Relaxed structures from a DFT study of these cases:
- the etch step (*O)3SiF + F2(g) → (*O)2SiF2 + *OF (F2 breaking the Si-O back bond) on α-cristobalite SiO2(101) with 4.9 single silanols per nm²
- the etch step F2(g) → F (near the surface, with no covalent bond to it) + F (on the site's own Si), with none of the surface's bonds parted, where F isn't free, but shares its unpaired electron with O, 2.1 Å away (the first reaction of F2 near the Si-O back bond of (*O)3SiF) on α-cristobalite SiO2(101) with 4.9 single silanols per nm²

They can include metastable forms and reference structures, such as a clean host or a free molecule. Learned potentials proposed many of the starting structures, and made any amorphous part.

A slab (FH15O63Si32), relaxed in r2SCAN+rVV10 with the first 40 atoms held:
111
Lattice="12.8567 0 0 -2.0524 12.6918 0 0 0 20" pbc="T T F"
H 7.08 2.814 6
H 3.353 5.987 6
H -0.375 9.16 6
H 8.755 12.333 6
H 1.73 0.184 6.474
H 10.859 3.357 6.474
H 7.132 6.53 6.474
H 3.405 9.703 6.474
O 5.86 1.102 7.332
O 2.133 4.275 7.332
O 11.262 7.448 7.332
O 7.535 10.621 7.332
Si 6.589 2.542 7.355
Si 2.862 5.715 7.355
Si -0.866 8.888 7.355
Si 8.264 12.061 7.355
Si 2.254 0.295 7.843
O 9.267 0.518 7.774
Si 11.383 3.467 7.843
O 5.539 3.691 7.774
Si 7.656 6.64 7.843
O 1.812 6.864 7.774
Si 3.929 9.813 7.843
O 10.941 10.037 7.774
O 0 2.816 7.898
O 9.129 5.989 7.898
O 5.402 9.162 7.898
O 1.675 12.335 7.898
Si 5.232 0.017 8.345
O 2.383 1.84 8.29
Si 1.505 3.19 8.345
O 11.512 5.013 8.29
Si 10.634 6.363 8.345
O 7.785 8.186 8.29
Si 6.907 9.536 8.345
O 4.058 11.358 8.29
O 7.806 2.577 8.414
O 4.078 5.75 8.414
O 0.351 8.923 8.414
O 9.481 12.096 8.414
Si 9.109 1.722 8.848
Si 10.777 11.237 8.85
O 10.409 2.678 8.863
Si 5.378 4.891 8.853
O 6.679 5.848 8.863
Si 1.649 8.065 8.854
O 2.953 9.02 8.865
O -0.773 12.188 8.865
O 5.257 0.63 9.838
O 1.538 3.836 9.821
O 10.671 7.015 9.817
O 6.903 10.165 9.834
O 8.941 1.153 10.35
O 5.195 4.302 10.347
O 10.544 10.665 10.341
O 1.443 7.499 10.353
O 0.138 2.131 11.232
O 9.195 5.354 11.204
Si 4.606 0.398 11.292
Si 0.883 3.569 11.265
Si 9.994 6.762 11.253
O 5.477 8.528 11.313
Si 6.275 9.933 11.301
O 1.76 11.679 11.298
O 3.593 1.612 11.618
O -0.162 4.75 11.607
O 8.983 7.968 11.593
O 5.278 11.156 11.665
Si 9.447 1.392 11.87
Si 5.682 4.52 11.878
Si 1.93 7.668 11.889
Si 11.066 10.84 11.862
O -0.322 10.19 12.008
O 10.907 0.762 12.123
O 7.158 3.908 12.115
O 3.402 7.048 12.085
O 9.566 2.959 12.233
O 5.795 6.085 12.238
Si 8.698 4.315 12.35
O 2.037 9.225 12.319
O -1.641 12.398 12.264
O 5.771 0.427 12.416
Si 12.462 1.101 12.372
O 2.047 3.609 12.389
O 11.153 6.755 12.382
Si 4.935 7.445 12.4
O 7.459 9.956 12.4
Si 1.196 10.6 12.366
Si -0.393 5.881 12.745
O 8.383 0.643 12.827
Si 3.364 2.746 12.755
O 4.642 3.732 12.836
O 0.885 6.868 12.833
Si 8.765 9.073 12.761
O 10.043 10.063 12.843
Si 5.082 12.326 12.757
O -0.166 1.787 13.833
O 8.916 5.013 13.808
O 1.343 11.322 13.821
O 5.043 8.038 13.899
H 0.74 1.753 14.17
O 3.006 2.036 14.176
H 9.816 4.965 14.16
O -0.756 5.171 14.165
O 8.446 8.34 14.173
F 4.919 11.693 14.189
H -0.374 4.305 14.341
H 8.701 7.415 14.264
H 5.917 8.241 14.251
H 3.451 1.207 14.382
H 1.477 10.76 14.587

A slab (FH15O63Si32), relaxed in r2SCAN+rVV10 with the first 40 atoms held:
111
Lattice="12.8567 0 0 -2.0524 12.6918 0 0 0 22.5" pbc="T T F"
H 7.08 2.814 6
H 3.353 5.987 6
H -0.375 9.16 6
H 8.755 12.333 6
H 1.73 0.184 6.474
H 10.859 3.357 6.474
H 7.132 6.53 6.474
H 3.405 9.703 6.474
O 5.86 1.102 7.332
O 2.133 4.275 7.332
O 11.262 7.448 7.332
O 7.535 10.621 7.332
Si 6.589 2.542 7.355
Si 2.862 5.715 7.355
Si -0.866 8.888 7.355
Si 8.264 12.061 7.355
Si 2.254 0.295 7.843
O 9.267 0.518 7.774
Si 11.383 3.467 7.843
O 5.539 3.691 7.774
Si 7.656 6.64 7.843
O 1.812 6.864 7.774
Si 3.929 9.813 7.843
O 10.941 10.037 7.774
O 0 2.816 7.898
O 9.129 5.989 7.898
O 5.402 9.162 7.898
O 1.675 12.335 7.898
Si 5.232 0.017 8.345
O 2.383 1.84 8.29
Si 1.505 3.19 8.345
O 11.512 5.013 8.29
Si 10.634 6.363 8.345
O 7.785 8.186 8.29
Si 6.907 9.536 8.345
O 4.058 11.358 8.29
O 7.806 2.577 8.414
O 4.078 5.75 8.414
O 0.351 8.923 8.414
O 9.481 12.096 8.414
Si 9.109 1.722 8.848
O 10.409 2.678 8.863
Si 5.378 4.891 8.854
O 6.679 5.848 8.863
Si 1.648 8.064 8.854
O 2.952 9.02 8.865
Si 10.777 11.237 8.85
O -0.774 12.189 8.865
O 5.258 0.631 9.838
O 1.538 3.835 9.821
O 10.67 7.014 9.817
O 6.903 10.166 9.834
O 8.94 1.152 10.349
O 5.195 4.302 10.347
O 10.546 10.665 10.342
O 1.442 7.499 10.353
O 0.137 2.131 11.232
O 9.196 5.353 11.205
Si 4.604 0.397 11.29
Si 0.883 3.569 11.266
Si 9.994 6.761 11.254
O 5.478 8.526 11.311
Si 6.275 9.933 11.301
O 1.758 11.678 11.292
O 3.592 1.61 11.618
O -0.162 4.751 11.607
O 8.982 7.968 11.594
O 5.276 11.153 11.666
Si 9.445 1.391 11.87
Si 5.683 4.518 11.879
Si 1.931 7.667 11.888
Si 11.067 10.841 11.864
O -0.321 10.193 12.012
O 10.906 0.762 12.122
O 7.158 3.907 12.115
O 3.403 7.047 12.083
O 9.566 2.958 12.233
O 5.795 6.084 12.24
O 2.04 9.225 12.317
O -1.641 12.399 12.264
O 5.769 0.424 12.415
Si 12.461 1.101 12.373
O 2.046 3.608 12.389
Si 8.698 4.314 12.351
O 11.153 6.755 12.382
Si 4.935 7.444 12.398
O 7.459 9.956 12.399
Si 1.199 10.601 12.365
Si -0.392 5.882 12.746
O 8.382 0.641 12.827
Si 3.364 2.745 12.754
O 4.642 3.73 12.837
O 0.887 6.868 12.834
Si 8.765 9.073 12.761
O 10.043 10.064 12.844
Si 5.08 12.324 12.757
O -0.167 1.787 13.833
O 8.915 5.012 13.809
O 1.35 11.32 13.821
O 5.041 8.038 13.897
H 0.739 1.751 14.172
O 3.005 2.034 14.176
H 9.815 4.964 14.162
O -0.755 5.171 14.165
O 8.446 8.34 14.173
F 4.915 11.691 14.189
H -0.375 4.303 14.339
H 8.703 7.415 14.266
H 5.914 8.239 14.251
H 3.448 1.204 14.38
H 1.566 10.763 14.572

A slab (F3H15O63Si32), relaxed in r2SCAN+rVV10 with the first 40 atoms held:
113
Lattice="12.8567 0 0 -2.0524 12.6918 0 0 0 22.5" pbc="T T F"
H 7.08 2.814 6
H 3.353 5.987 6
H -0.375 9.16 6
H 8.755 12.333 6
H 1.73 0.184 6.474
H 10.859 3.357 6.474
H 7.132 6.53 6.474
H 3.405 9.703 6.474
O 5.86 1.102 7.332
O 2.133 4.275 7.332
O 11.262 7.448 7.332
O 7.535 10.621 7.332
Si 6.589 2.542 7.355
Si 2.862 5.715 7.355
Si -0.866 8.888 7.355
Si 8.264 12.061 7.355
Si 2.254 0.295 7.843
O 9.267 0.518 7.774
Si 11.383 3.467 7.843
O 5.539 3.691 7.774
Si 7.656 6.64 7.843
O 1.812 6.864 7.774
Si 3.929 9.813 7.843
O 10.941 10.037 7.774
O 0 2.816 7.898
O 9.129 5.989 7.898
O 5.402 9.162 7.898
O 1.675 12.335 7.898
Si 5.232 0.017 8.345
O 2.383 1.84 8.29
Si 1.505 3.19 8.345
O 11.512 5.013 8.29
Si 10.634 6.363 8.345
O 7.785 8.186 8.29
Si 6.907 9.536 8.345
O 4.058 11.358 8.29
O 7.806 2.577 8.414
O 4.078 5.75 8.414
O 0.351 8.923 8.414
O 9.481 12.096 8.414
Si 9.108 1.722 8.848
O 10.408 2.678 8.863
Si 5.378 4.891 8.852
O 6.678 5.848 8.863
Si 1.649 8.064 8.855
O 2.953 9.02 8.864
Si 10.777 11.237 8.851
O -0.774 12.189 8.865
O 5.261 0.636 9.835
O 1.535 3.835 9.822
O 10.666 7.015 9.817
O 6.901 10.168 9.832
O 8.94 1.151 10.349
O 5.194 4.297 10.344
O 10.544 10.666 10.342
O 1.454 7.494 10.354
O 0.123 2.146 11.238
O 9.184 5.365 11.21
Si 4.597 0.407 11.284
Si 0.877 3.579 11.267
Si 9.988 6.77 11.254
O 5.47 8.542 11.32
Si 6.27 9.948 11.299
O 1.743 11.694 11.28
O 3.59 1.626 11.605
O -0.159 4.77 11.605
O 8.979 7.981 11.592
O 5.271 11.169 11.656
Si 9.44 1.396 11.87
Si 5.679 4.517 11.875
Si 1.928 7.684 11.893
Si 11.063 10.848 11.864
O -0.326 10.201 12.015
O 10.899 0.765 12.129
O 7.154 3.91 12.12
O 3.399 7.065 12.116
O 9.563 2.964 12.225
O 5.792 6.088 12.22
O 2.039 9.246 12.295
O -1.646 12.409 12.257
O 5.758 0.432 12.414
Si 12.453 1.109 12.375
O 2.04 3.615 12.392
Si 8.695 4.319 12.353
O 11.145 6.764 12.384
Si 4.939 7.446 12.393
O 7.452 9.971 12.397
Si 1.194 10.619 12.362
Si -0.395 5.898 12.746
O 8.371 0.653 12.826
Si 3.359 2.75 12.751
O 4.634 3.74 12.837
O 0.878 6.891 12.836
Si 8.758 9.088 12.757
O 10.037 10.075 12.846
Si 5.07 12.334 12.754
O -0.172 1.787 13.838
O 8.914 5.008 13.814
O 1.354 11.34 13.812
O 5.092 8.017 13.906
H 0.733 1.748 14.178
O 3.006 2.027 14.167
H 9.813 4.959 14.166
O -0.756 5.183 14.164
H 5.965 8.259 14.239
O 8.415 8.356 14.167
F 4.91 11.689 14.181
H -0.364 4.323 14.345
H 8.715 7.449 14.288
H 3.432 1.183 14.352
H 1.571 10.777 14.562
F 3.286 8.841 15.071
F 2.135 9.305 15.781

A slab (F3H15O63Si32), relaxed in r2SCAN+rVV10 with the first 40 atoms held:
113
Lattice="12.8567 0 0 -2.0524 12.6918 0 0 0 22.5" pbc="T T F"
H 7.08 2.814 6
H 3.353 5.987 6
H -0.375 9.16 6
H 8.755 12.333 6
H 1.73 0.184 6.474
H 10.859 3.357 6.474
H 7.132 6.53 6.474
H 3.405 9.703 6.474
O 5.86 1.102 7.332
O 2.133 4.275 7.332
O 11.262 7.448 7.332
O 7.535 10.621 7.332
Si 6.589 2.542 7.355
Si 2.862 5.715 7.355
Si -0.866 8.888 7.355
Si 8.264 12.061 7.355
Si 2.254 0.295 7.843
O 9.267 0.518 7.774
Si 11.383 3.467 7.843
O 5.539 3.691 7.774
Si 7.656 6.64 7.843
O 1.812 6.864 7.774
Si 3.929 9.813 7.843
O 10.941 10.037 7.774
O 0 2.816 7.898
O 9.129 5.989 7.898
O 5.402 9.162 7.898
O 1.675 12.335 7.898
Si 5.232 0.017 8.345
O 2.383 1.84 8.29
Si 1.505 3.19 8.345
O 11.512 5.013 8.29
Si 10.634 6.363 8.345
O 7.785 8.186 8.29
Si 6.907 9.536 8.345
O 4.058 11.358 8.29
O 7.806 2.577 8.414
O 4.078 5.75 8.414
O 0.351 8.923 8.414
O 9.481 12.096 8.414
Si 9.109 1.722 8.847
O 10.409 2.678 8.863
Si 5.378 4.891 8.853
O 6.679 5.848 8.863
Si 1.648 8.064 8.853
O 2.952 9.02 8.865
Si 10.777 11.237 8.851
O -0.773 12.189 8.865
O 5.25 0.63 9.841
O 1.537 3.839 9.819
O 10.67 7.015 9.817
O 6.908 10.165 9.833
O 8.942 1.151 10.349
O 5.197 4.302 10.347
O 10.547 10.665 10.342
O 1.443 7.493 10.35
O 0.14 2.133 11.231
O 9.198 5.356 11.207
Si 4.599 0.393 11.296
Si 0.883 3.572 11.263
Si 9.997 6.764 11.254
O 5.481 8.524 11.307
Si 6.279 9.929 11.299
O 1.757 11.673 11.294
O 3.592 1.606 11.639
O -0.164 4.752 11.605
O 8.985 7.97 11.596
O 5.279 11.151 11.658
Si 9.451 1.392 11.867
Si 5.688 4.518 11.878
Si 1.936 7.662 11.884
Si 11.07 10.841 11.864
O -0.319 10.193 12.011
O 10.911 0.761 12.121
O 7.163 3.906 12.114
O 3.408 7.041 12.077
O 9.571 2.958 12.23
O 5.802 6.084 12.24
O 2.05 9.221 12.305
O -1.637 12.4 12.262
O 5.771 0.416 12.419
Si 12.466 1.102 12.371
O 2.05 3.618 12.381
Si 8.703 4.314 12.351
O 11.156 6.759 12.382
Si 4.938 7.441 12.394
O 7.459 9.957 12.4
Si 1.201 10.591 12.369
Si -0.39 5.883 12.745
Si 5.087 12.324 12.746
O 8.385 0.642 12.824
Si 3.363 2.755 12.761
O 4.648 3.731 12.837
O 0.892 6.866 12.832
Si 8.767 9.077 12.762
O 10.044 10.068 12.844
O -0.163 1.789 13.831
O 8.921 5.006 13.811
O 1.334 11.279 13.838
O 5.042 8.041 13.892
H 0.742 1.75 14.173
O 2.981 2.083 14.193
H 9.821 4.959 14.162
O -0.754 5.171 14.163
H 5.916 8.231 14.249
O 8.442 8.346 14.175
F 4.933 11.679 14.181
H -0.37 4.305 14.339
H 8.721 7.43 14.28
H 3.48 1.317 14.494
H 1.805 10.793 14.518
F 3.262 12.627 15.732
F 4.233 0.431 16.479

A slab (F3H15O63Si32), relaxed in r2SCAN+rVV10 with the first 40 atoms held:
113
Lattice="12.8567 0 0 -2.0524 12.6918 0 0 0 22.5" pbc="T T F"
H 7.08 2.814 6
H 3.353 5.987 6
H -0.375 9.16 6
H 8.755 12.333 6
H 1.73 0.184 6.474
H 10.859 3.357 6.474
H 7.132 6.53 6.474
H 3.405 9.703 6.474
O 5.86 1.102 7.332
O 2.133 4.275 7.332
O 11.262 7.448 7.332
O 7.535 10.621 7.332
Si 6.589 2.542 7.355
Si 2.862 5.715 7.355
Si -0.866 8.888 7.355
Si 8.264 12.061 7.355
Si 2.254 0.295 7.843
O 9.267 0.518 7.774
Si 11.383 3.467 7.843
O 5.539 3.691 7.774
Si 7.656 6.64 7.843
O 1.812 6.864 7.774
Si 3.929 9.813 7.843
O 10.941 10.037 7.774
O 0 2.816 7.898
O 9.129 5.989 7.898
O 5.402 9.162 7.898
O 1.675 12.335 7.898
Si 5.232 0.017 8.345
O 2.383 1.84 8.29
Si 1.505 3.19 8.345
O 11.512 5.013 8.29
Si 10.634 6.363 8.345
O 7.785 8.186 8.29
Si 6.907 9.536 8.345
O 4.058 11.358 8.29
O 7.806 2.577 8.414
O 4.078 5.75 8.414
O 0.351 8.923 8.414
O 9.481 12.096 8.414
Si 9.109 1.721 8.847
Si 10.777 11.237 8.85
O 10.408 2.679 8.863
Si 5.377 4.891 8.852
O 6.68 5.846 8.863
Si 1.649 8.064 8.854
O 2.952 9.02 8.865
O -0.773 12.189 8.865
O 5.258 0.631 9.838
O 1.541 3.837 9.82
O 10.671 7.013 9.819
O 6.902 10.167 9.833
O 8.944 1.141 10.345
O 5.182 4.304 10.344
O 10.55 10.664 10.341
O 1.445 7.495 10.352
O 0.152 2.129 11.232
O 9.212 5.354 11.221
Si 4.615 0.397 11.295
Si 0.894 3.568 11.267
Si 10.006 6.764 11.261
O 5.495 8.52 11.316
Si 6.281 9.933 11.303
O 1.774 11.675 11.302
O 3.599 1.606 11.628
O -0.154 4.746 11.613
O 8.993 7.967 11.608
O 5.276 11.145 11.676
Si 9.459 1.376 11.863
Si 5.689 4.513 11.869
Si 1.942 7.661 11.886
Si 11.081 10.838 11.86
O -0.309 10.185 12.002
O 10.923 0.751 12.11
O 7.167 3.897 12.069
O 3.416 7.041 12.074
O 9.579 2.945 12.218
O 5.808 6.076 12.24
Si 8.702 4.293 12.337
O 2.051 9.218 12.315
O -1.622 12.396 12.261
O 5.785 0.431 12.414
Si 12.475 1.095 12.369
O 2.06 3.61 12.388
O 11.167 6.757 12.387
Si 4.947 7.436 12.398
O 7.472 9.965 12.394
Si 1.21 10.593 12.366
O 8.403 0.624 12.824
Si 3.376 2.746 12.759
O 4.659 3.725 12.838
Si -0.38 5.879 12.75
O 0.902 6.861 12.835
Si 8.774 9.084 12.764
O 10.058 10.066 12.845
Si 5.09 12.323 12.763
O -0.161 1.779 13.831
O 8.897 4.959 13.819
O 1.355 11.307 13.824
O 5.045 8.028 13.899
H 0.742 1.738 14.176
O 3.013 2.05 14.187
H 9.794 4.903 14.179
O -0.747 5.171 14.17
O 8.441 8.368 14.183
F 4.92 11.695 14.197
H 8.744 7.464 14.314
H 5.917 8.232 14.254
H 3.49 1.248 14.423
H -0.353 4.312 14.354
H 1.513 10.743 14.584
F 7.617 3.002 14.849
F 6.856 1.858 15.172

A slab (F3H15O63Si32), relaxed in r2SCAN+rVV10 with the first 40 atoms held:
113
Lattice="12.8567 0 0 -2.0524 12.6918 0 0 0 22.5" pbc="T T F"
H 7.08 2.814 6
H 3.353 5.987 6
H -0.375 9.16 6
H 8.755 12.333 6
H 1.73 0.184 6.474
H 10.859 3.357 6.474
H 7.132 6.53 6.474
H 3.405 9.703 6.474
O 5.86 1.102 7.332
O 2.133 4.275 7.332
O 11.262 7.448 7.332
O 7.535 10.621 7.332
Si 6.589 2.542 7.355
Si 2.862 5.715 7.355
Si -0.866 8.888 7.355
Si 8.264 12.061 7.355
Si 2.254 0.295 7.843
O 9.267 0.518 7.774
Si 11.383 3.467 7.843
O 5.539 3.691 7.774
Si 7.656 6.64 7.843
O 1.812 6.864 7.774
Si 3.929 9.813 7.843
O 10.941 10.037 7.774
O 0 2.816 7.898
O 9.129 5.989 7.898
O 5.402 9.162 7.898
O 1.675 12.335 7.898
Si 5.232 0.017 8.345
O 2.383 1.84 8.29
Si 1.505 3.19 8.345
O 11.512 5.013 8.29
Si 10.634 6.363 8.345
O 7.785 8.186 8.29
Si 6.907 9.536 8.345
O 4.058 11.358 8.29
O 7.806 2.577 8.414
O 4.078 5.75 8.414
O 0.351 8.923 8.414
O 9.481 12.096 8.414
Si 9.109 1.722 8.849
O 10.409 2.678 8.863
Si 5.377 4.892 8.852
O 6.68 5.847 8.863
Si 1.648 8.064 8.853
O 2.952 9.02 8.865
Si 10.777 11.237 8.851
O -0.773 12.189 8.865
O 5.255 0.629 9.839
O 1.538 3.836 9.821
O 10.673 7.015 9.817
O 6.908 10.166 9.832
O 5.185 4.306 10.346
O 1.443 7.492 10.35
O 10.549 10.663 10.342
O 8.941 1.154 10.351
O 0.151 2.126 11.237
O 9.219 5.342 11.206
Si 4.61 0.393 11.296
Si 0.889 3.567 11.267
Si 10.005 6.757 11.256
O 5.488 8.52 11.305
Si 6.282 9.928 11.3
O 1.756 11.679 11.299
O 3.605 1.612 11.632
O -0.158 4.745 11.614
O 8.986 7.955 11.601
O 5.281 11.144 11.666
Si 9.451 1.383 11.872
Si 5.693 4.522 11.869
Si 1.939 7.661 11.882
Si 11.073 10.833 11.864
O -0.315 10.184 12.009
O 10.914 0.756 12.114
O 7.167 3.905 12.084
O 3.412 7.04 12.071
O 9.569 2.948 12.247
O 5.808 6.084 12.241
Si 8.704 4.307 12.347
O 2.051 9.219 12.305
O -1.635 12.392 12.267
O 5.778 0.413 12.416
Si 12.468 1.094 12.373
O 2.059 3.613 12.386
O 11.166 6.756 12.383
Si 4.942 7.442 12.393
O 7.467 9.951 12.397
Si 1.205 10.592 12.366
O 8.392 0.626 12.828
Si 3.373 2.751 12.76
O 4.658 3.735 12.841
Si -0.382 5.88 12.75
O 0.9 6.863 12.833
Si 8.77 9.067 12.763
O 10.05 10.055 12.843
Si 5.088 12.313 12.76
O -0.167 1.778 13.835
O 8.897 5.006 13.808
O 1.357 11.293 13.829
O 5.039 8.04 13.891
H 0.734 1.731 14.185
O 3.009 2.066 14.191
H 9.787 4.947 14.181
O -0.743 5.175 14.172
H 5.91 8.244 14.249
O 8.447 8.34 14.178
F 4.925 11.673 14.19
H -0.361 4.308 14.349
H 8.701 7.415 14.272
H 3.526 1.302 14.463
F 6.102 2.577 14.579
H 1.605 10.731 14.566
F 6.908 1.787 15.421

A slab (FH15O63Si32), relaxed in r2SCAN+rVV10 with the first 40 atoms held:
111
Lattice="12.8567 0 0 -2.0524 12.6918 0 0 0 22.5" pbc="T T F"
H 7.08 2.814 6
H 3.353 5.987 6
H -0.375 9.16 6
H 8.755 12.333 6
H 1.73 0.184 6.474
H 10.859 3.357 6.474
H 7.132 6.53 6.474
H 3.405 9.703 6.474
O 5.86 1.102 7.332
O 2.133 4.275 7.332
O 11.262 7.448 7.332
O 7.535 10.621 7.332
Si 6.589 2.542 7.355
Si 2.862 5.715 7.355
Si -0.866 8.888 7.355
Si 8.264 12.061 7.355
Si 2.254 0.295 7.843
O 9.267 0.518 7.774
Si 11.383 3.467 7.843
O 5.539 3.691 7.774
Si 7.656 6.64 7.843
O 1.812 6.864 7.774
Si 3.929 9.813 7.843
O 10.941 10.037 7.774
O 0 2.816 7.898
O 9.129 5.989 7.898
O 5.402 9.162 7.898
O 1.675 12.335 7.898
Si 5.232 0.017 8.345
O 2.383 1.84 8.29
Si 1.505 3.19 8.345
O 11.512 5.013 8.29
Si 10.634 6.363 8.345
O 7.785 8.186 8.29
Si 6.907 9.536 8.345
O 4.058 11.358 8.29
O 7.806 2.577 8.414
O 4.078 5.75 8.414
O 0.351 8.923 8.414
O 9.481 12.096 8.414
Si 9.109 1.722 8.848
O 10.409 2.678 8.863
Si 5.378 4.891 8.853
O 6.679 5.848 8.863
Si 1.649 8.065 8.854
O 2.952 9.02 8.865
Si 10.777 11.237 8.85
O -0.773 12.189 8.865
O 5.258 0.63 9.838
O 1.538 3.836 9.821
O 10.67 7.015 9.817
O 6.903 10.165 9.834
O 8.941 1.152 10.35
O 5.195 4.303 10.347
O 10.546 10.665 10.341
O 1.442 7.498 10.353
O 0.139 2.13 11.231
O 9.195 5.354 11.204
Si 4.606 0.398 11.291
Si 0.883 3.568 11.265
Si 9.993 6.762 11.253
O 5.477 8.527 11.313
Si 6.275 9.933 11.301
O 1.76 11.678 11.296
O 3.593 1.61 11.618
O -0.163 4.749 11.607
O 8.982 7.968 11.594
O 5.277 11.155 11.665
Si 9.446 1.392 11.87
Si 5.682 4.519 11.879
Si 1.93 7.666 11.888
Si 11.066 10.84 11.863
O -0.322 10.191 12.011
O 10.907 0.762 12.123
O 7.158 3.908 12.116
O 3.402 7.047 12.084
O 9.566 2.959 12.233
O 5.794 6.085 12.24
O 2.037 9.224 12.317
O -1.641 12.399 12.264
O 5.771 0.426 12.416
Si 12.462 1.101 12.372
O 2.046 3.609 12.389
Si 8.698 4.315 12.35
O 11.152 6.754 12.382
Si 4.934 7.444 12.399
O 7.459 9.956 12.4
Si 1.198 10.6 12.366
Si -0.393 5.881 12.745
O 8.383 0.642 12.827
Si 3.364 2.745 12.754
O 4.641 3.731 12.836
O 0.886 6.866 12.833
Si 8.764 9.074 12.761
O 10.043 10.064 12.844
Si 5.081 12.325 12.757
O -0.165 1.788 13.832
O 8.915 5.013 13.808
O 1.349 11.322 13.82
O 5.039 8.039 13.899
H 0.741 1.753 14.17
O 3.005 2.036 14.176
H 9.815 4.965 14.161
O -0.757 5.169 14.164
H 5.911 8.249 14.249
O 8.445 8.341 14.174
F 4.919 11.691 14.189
H -0.376 4.302 14.338
H 8.701 7.416 14.266
H 3.45 1.207 14.381
H 1.505 10.761 14.583

A slab (F3H15O63Si32), relaxed in r2SCAN+rVV10 with the first 40 atoms held:
113
Lattice="12.8567 0 0 -2.0524 12.6918 0 0 0 22.5" pbc="T T F"
H 7.08 2.814 6
H 3.353 5.987 6
H -0.375 9.16 6
H 8.755 12.333 6
H 1.73 0.184 6.474
H 10.859 3.357 6.474
H 7.132 6.53 6.474
H 3.405 9.703 6.474
O 5.86 1.102 7.332
O 2.133 4.275 7.332
O 11.262 7.448 7.332
O 7.535 10.621 7.332
Si 6.589 2.542 7.355
Si 2.862 5.715 7.355
Si -0.866 8.888 7.355
Si 8.264 12.061 7.355
Si 2.254 0.295 7.843
O 9.267 0.518 7.774
Si 11.383 3.467 7.843
O 5.539 3.691 7.774
Si 7.656 6.64 7.843
O 1.812 6.864 7.774
Si 3.929 9.813 7.843
O 10.941 10.037 7.774
O 0 2.816 7.898
O 9.129 5.989 7.898
O 5.402 9.162 7.898
O 1.675 12.335 7.898
Si 5.232 0.017 8.345
O 2.383 1.84 8.29
Si 1.505 3.19 8.345
O 11.512 5.013 8.29
Si 10.634 6.363 8.345
O 7.785 8.186 8.29
Si 6.907 9.536 8.345
O 4.058 11.358 8.29
O 7.806 2.577 8.414
O 4.078 5.75 8.414
O 0.351 8.923 8.414
O 9.481 12.096 8.414
Si 9.107 1.72 8.854
O 10.407 2.676 8.861
Si 5.377 4.891 8.856
O 6.679 5.848 8.862
Si 1.648 8.065 8.852
O 2.953 9.018 8.863
Si 10.778 11.237 8.853
O -0.773 12.189 8.864
O 5.253 0.638 9.836
O 1.533 3.836 9.82
O 10.675 7.02 9.816
O 6.923 10.144 9.846
O 10.556 10.668 10.349
O 8.937 1.152 10.358
O 5.195 4.313 10.354
O 1.439 7.503 10.351
F 4.224 10.785 10.908
O 0.09 2.163 11.234
O 9.142 5.418 11.205
Si 4.582 0.434 11.284
Si 0.861 3.587 11.258
Si 9.998 6.791 11.254
O 5.623 8.38 11.304
Si 6.371 9.801 11.314
O 1.736 11.72 11.331
O 3.521 1.629 11.545
O -0.169 4.785 11.583
O 9.021 8.025 11.599
O 5.318 10.999 11.829
Si 9.439 1.439 11.87
Si 5.679 4.466 11.895
Si 1.94 7.68 11.881
Si 11.085 10.872 11.867
O 3.419 7.062 12.047
O -0.31 10.22 12.03
O 7.167 3.863 12.096
O 10.878 0.77 12.154
O 9.618 3.021 12.152
O -1.645 12.436 12.242
Si 8.695 4.334 12.328
O 5.776 6.007 12.345
O 2.042 9.234 12.313
O 5.714 0.547 12.426
Si 12.436 1.124 12.377
O 2.02 3.627 12.389
O 11.152 6.766 12.387
Si 4.953 7.391 12.416
O 7.501 9.961 12.438
Si 1.214 10.617 12.388
Si 3.32 2.724 12.723
Si -0.385 5.898 12.741
O 4.635 3.656 12.825
O 0.899 6.878 12.831
Si 8.825 9.095 12.801
O 8.36 0.799 12.88
O 10.076 10.109 12.875
Si 6.9 0.598 13.494
O -0.173 1.8 13.838
O 8.904 5.002 13.8
O 5.011 8.054 13.887
O 1.374 11.31 13.855
O 2.935 1.994 14.128
H 0.739 1.76 14.16
H 9.796 4.929 14.165
O -0.738 5.176 14.156
O 8.529 8.345 14.205
H -0.347 4.313 14.33
H 8.762 7.414 14.282
H 5.867 8.264 14.274
H 3.41 1.195 14.376
F 4.825 12.008 14.4
F 6.592 1.8 14.468
H 1.589 10.739 14.595
